Relaxed structures from a DFT study of TiCl4 adsorbed on hydroxylated MgO(111), with 13.1 bridging OH per nm²

They can include metastable forms and reference structures, such as a clean host or a free molecule. Learned potentials proposed many of the starting structures, and made any amorphous part.

A slab (Cl4H24Mg36O48Ti), relaxed in r2SCAN+rVV10 with the first 36 atoms held:
113
Lattice="10.2758 0 0 -5.1379 8.8991 0 0 0 30" pbc="T T F"
H 0.854 1.482 5
H 5.992 1.482 5
H 3.423 2.966 5
H 8.561 2.966 5
H 0.854 4.449 5
H 5.992 4.449 5
H -1.714 5.932 5
H 3.423 5.932 5
H 0.854 7.415 5
H 5.992 7.415 5
H -1.714 8.898 5
H 3.424 8.898 5
O 0.855 1.48 5.954
O 5.993 1.48 5.954
O 3.424 2.963 5.954
O 8.562 2.963 5.954
O 0.855 4.446 5.954
O 5.993 4.446 5.954
O -1.714 5.929 5.954
O 3.424 5.929 5.954
O 0.855 7.412 5.954
O 5.993 7.412 5.954
O -1.714 8.896 5.954
O 3.424 8.896 5.954
Mg 2.567 1.48 7.016
Mg 7.705 1.48 7.016
Mg -0.002 2.963 7.016
Mg 5.136 2.963 7.016
Mg 2.567 4.446 7.016
Mg 7.705 4.446 7.016
Mg -0.002 5.93 7.016
Mg 5.136 5.93 7.016
Mg -2.57 7.413 7.016
Mg 2.567 7.413 7.016
Mg -0.002 8.896 7.016
Mg 5.136 8.896 7.016
O 4.284 1.474 8.235
O 9.418 1.481 8.226
O 1.712 2.96 8.226
O 6.852 2.97 8.236
O 4.28 4.446 8.226
O -0.857 4.453 8.239
O 1.704 5.931 8.244
O 6.848 5.931 8.236
O -0.856 7.412 8.242
O 4.273 7.412 8.235
O -3.424 8.89 8.235
O 1.711 8.894 8.237
Mg 8.568 0.003 9.447
Mg 5.993 1.49 9.447
Mg 3.427 2.957 9.448
Mg 0.852 4.424 9.432
Mg -1.723 5.928 9.446
Mg 3.433 5.928 9.437
Mg 0.856 7.423 9.445
Mg 3.421 0.002 9.452
Mg 0.855 1.475 9.451
Mg 8.563 2.963 9.453
Mg 5.988 4.449 9.453
Mg 5.989 7.414 9.455
O 10.271 -0.001 10.643
O 2.572 1.474 10.65
O 7.704 1.488 10.637
O -0.001 2.965 10.636
O 5.137 2.964 10.647
O 2.573 4.438 10.625
O 5.121 5.93 10.648
O -2.557 4.478 10.682
O -0.019 5.952 10.706
O -2.558 7.39 10.671
O 2.544 7.405 10.694
O 0.016 8.877 10.68
Mg 1.718 5.844 11.778
Mg -0.888 7.412 11.841
Mg 1.715 0.003 11.905
Mg 6.872 0.068 11.853
Mg -0.849 1.489 11.892
Mg 4.276 1.494 11.904
Mg 1.708 2.948 11.892
Mg 6.837 2.979 11.896
Mg -0.858 4.42 11.896
Mg 4.274 4.458 11.886
Mg 6.826 5.933 11.893
Mg 4.293 7.427 11.896
O 8.55 0.001 12.932
O 0.858 1.478 12.937
O 5.989 1.478 12.936
O 3.419 2.987 12.932
O 8.559 2.964 12.906
O 0.859 4.462 12.864
O 5.969 4.475 12.918
O 5.994 7.414 12.888
O -1.675 8.865 12.903
O 3.332 5.998 12.974
O 1.036 7.44 13.186
O -1.66 5.962 13.297
H 1.919 7.129 13.499
H 0.828 4.478 13.827
H 8.633 0.113 13.879
H 0.854 1.497 13.893
H 6.013 1.52 13.892
H 3.412 2.953 13.887
H 8.475 3.022 13.863
H 6.095 4.402 13.869
H 3.541 5.759 13.879
H -4.223 7.395 13.85
H -1.655 8.851 13.865
H 0.529 7.654 14.03
Ti -1.688 5.939 15.044
Cl 7.451 3.988 15.648
Cl -0.498 7.978 15.619
Cl 0.231 4.904 15.824
Cl -3.525 7.094 15.843

A slab (Cl4H24Mg36O48Ti), relaxed in r2SCAN+rVV10 with the first 36 atoms held:
113
Lattice="10.2758 0 0 -5.1379 8.8991 0 0 0 30" pbc="T T F"
H 0.854 1.482 5
H 5.992 1.482 5
H 3.423 2.966 5
H 8.561 2.966 5
H 0.854 4.449 5
H 5.992 4.449 5
H -1.714 5.932 5
H 3.423 5.932 5
H 0.854 7.415 5
H 5.992 7.415 5
H -1.714 8.898 5
H 3.424 8.898 5
O 0.855 1.48 5.954
O 5.993 1.48 5.954
O 3.424 2.963 5.954
O 8.562 2.963 5.954
O 0.855 4.446 5.954
O 5.993 4.446 5.954
O -1.714 5.929 5.954
O 3.424 5.929 5.954
O 0.855 7.412 5.954
O 5.993 7.412 5.954
O -1.714 8.896 5.954
O 3.424 8.896 5.954
Mg 2.567 1.48 7.016
Mg 7.705 1.48 7.016
Mg -0.002 2.963 7.016
Mg 5.136 2.963 7.016
Mg 2.567 4.446 7.016
Mg 7.705 4.446 7.016
Mg -0.002 5.93 7.016
Mg 5.136 5.93 7.016
Mg -2.57 7.413 7.016
Mg 2.567 7.413 7.016
Mg -0.002 8.896 7.016
Mg 5.136 8.896 7.016
O -0.854 1.481 8.235
O 4.28 1.482 8.23
O 1.711 2.963 8.235
O 6.848 2.967 8.235
O -0.857 4.449 8.237
O 4.274 4.447 8.236
O 1.707 5.929 8.239
O 6.848 5.93 8.235
O -0.857 7.409 8.239
O 4.281 7.414 8.231
O -3.424 8.891 8.236
O 1.712 8.898 8.228
Mg 0.854 1.466 9.442
Mg 3.432 2.962 9.447
Mg 8.557 2.955 9.44
Mg 5.98 4.439 9.442
Mg 0.857 4.452 9.441
Mg -1.712 5.935 9.441
Mg 0.862 7.424 9.448
Mg 5.987 7.419 9.447
Mg 5.99 1.48 9.454
Mg 3.424 5.934 9.455
Mg -1.711 8.898 9.455
Mg 3.425 8.894 9.454
O 5.14 0.004 10.64
O 2.57 1.47 10.642
O 7.709 1.487 10.647
O 5.127 5.927 10.644
O 2.572 7.419 10.641
O 0.006 2.978 10.653
O 5.128 2.97 10.666
O 2.54 4.442 10.681
O -2.562 4.46 10.653
O -0.007 5.921 10.7
O -2.561 7.387 10.681
O -5.13 8.893 10.667
Mg 1.72 2.915 11.79
Mg -0.88 4.413 11.823
Mg 6.804 5.911 11.792
Mg 1.71 0.002 11.934
Mg 6.861 0.017 11.882
Mg 4.272 1.49 11.912
Mg 9.414 1.474 11.901
Mg 6.845 2.956 11.899
Mg 4.285 4.448 11.936
Mg 1.732 5.973 11.878
Mg 4.293 7.41 11.912
Mg -0.829 7.454 11.877
O 0.855 1.531 12.917
O 5.984 1.488 12.941
O -1.706 2.978 12.907
O 6.036 4.47 12.916
O 3.421 5.931 12.926
O 0.867 7.435 12.919
O -1.712 8.895 12.924
O 3.436 8.891 12.942
O 3.339 3.002 12.951
O -4.205 7.359 12.954
O 0.71 4.631 13.184
O -1.495 5.904 13.184
H 1.304 4.084 13.723
H -2.249 6.206 13.714
H 8.551 -0.001 13.898
H 5.999 1.471 13.897
H 0.806 1.643 13.87
H 3.386 2.894 13.902
H 8.545 2.96 13.867
H 6.165 4.483 13.868
H 3.264 5.945 13.875
H 5.944 7.35 13.903
H 0.967 7.572 13.864
H -1.623 8.77 13.873
Ti -0.346 5.348 14.819
Cl 0.238 3.222 15.673
Cl -2.448 4.704 15.666
Cl 1.755 5.963 15.662
Cl -0.941 7.452 15.668

A slab (Cl4H24Mg36O48Ti), relaxed in r2SCAN+rVV10 with the first 36 atoms held:
113
Lattice="10.2758 0 0 -5.1379 8.8991 0 0 0 30" pbc="T T F"
H 0.854 1.482 5
H 5.992 1.482 5
H 3.423 2.966 5
H 8.561 2.966 5
H 0.854 4.449 5
H 5.992 4.449 5
H -1.714 5.932 5
H 3.423 5.932 5
H 0.854 7.415 5
H 5.992 7.415 5
H -1.714 8.898 5
H 3.424 8.898 5
O 0.855 1.48 5.954
O 5.993 1.48 5.954
O 3.424 2.963 5.954
O 8.562 2.963 5.954
O 0.855 4.446 5.954
O 5.993 4.446 5.954
O -1.714 5.929 5.954
O 3.424 5.929 5.954
O 0.855 7.412 5.954
O 5.993 7.412 5.954
O -1.714 8.896 5.954
O 3.424 8.896 5.954
Mg 2.567 1.48 7.016
Mg 7.705 1.48 7.016
Mg -0.002 2.963 7.016
Mg 5.136 2.963 7.016
Mg 2.567 4.446 7.016
Mg 7.705 4.446 7.016
Mg -0.002 5.93 7.016
Mg 5.136 5.93 7.016
Mg -2.57 7.413 7.016
Mg 2.567 7.413 7.016
Mg -0.002 8.896 7.016
Mg 5.136 8.896 7.016
O 4.28 1.481 8.23
O 9.419 1.478 8.23
O 1.712 2.961 8.231
O 6.852 2.969 8.239
O -0.859 4.448 8.238
O 4.278 4.446 8.23
O -3.425 5.931 8.24
O 1.704 5.929 8.238
O -0.86 7.412 8.24
O 4.278 7.413 8.23
O -3.423 8.888 8.241
O 1.712 8.897 8.229
Mg 3.424 0.007 9.443
Mg 8.563 2.953 9.446
Mg 0.862 4.439 9.445
Mg 5.981 4.44 9.443
Mg -1.715 5.928 9.445
Mg 0.868 7.418 9.439
Mg 5.983 7.415 9.446
Mg 0.856 1.477 9.453
Mg 5.996 1.484 9.45
Mg 3.422 2.963 9.452
Mg 3.419 5.928 9.452
Mg 3.424 8.896 9.452
O 5.144 0.006 10.63
O 0.003 2.955 10.635
O 5.125 5.927 10.633
O 2.568 1.471 10.658
O 7.707 1.484 10.655
O 5.138 2.964 10.653
O 2.561 4.446 10.656
O -2.555 4.475 10.689
O -0.034 5.928 10.686
O -2.551 7.381 10.71
O 2.563 7.411 10.654
O 5.141 8.891 10.656
Mg -0.829 4.393 11.828
Mg 6.775 5.906 11.826
Mg -0.795 7.467 11.805
Mg 1.699 0.01 11.908
Mg 4.273 1.478 11.882
Mg 9.413 1.481 11.897
Mg 1.71 2.967 11.898
Mg 6.838 2.95 11.909
Mg 4.272 4.434 11.897
Mg 1.725 5.93 11.911
Mg 4.28 7.415 11.886
Mg 1.724 8.896 11.896
O 0.847 1.491 12.94
O 5.975 1.459 12.938
O 3.418 2.946 12.939
O -1.72 2.997 12.904
O 6.001 4.449 12.913
O 0.824 4.466 12.907
O 3.444 5.93 12.939
O -4.246 7.39 12.922
O 0.841 7.405 12.91
O -1.717 8.833 12.926
O 3.434 8.893 12.939
H -2.233 6.981 13.626
O -1.82 6.099 13.752
H 3.627 0.036 13.858
H 0.844 1.493 13.896
H 5.994 1.474 13.893
H 3.431 2.973 13.894
H -1.633 3.057 13.856
H 0.724 4.422 13.858
H 6.022 4.585 13.861
H 3.431 5.926 13.895
H 5.885 7.256 13.861
H 0.709 7.454 13.858
H 3.413 8.892 13.894
Cl -0.642 4.017 15.685
Ti -1.762 5.973 15.729
Cl 6.236 5.973 15.784
Cl -0.631 7.957 15.781
Cl -1.742 5.959 17.979
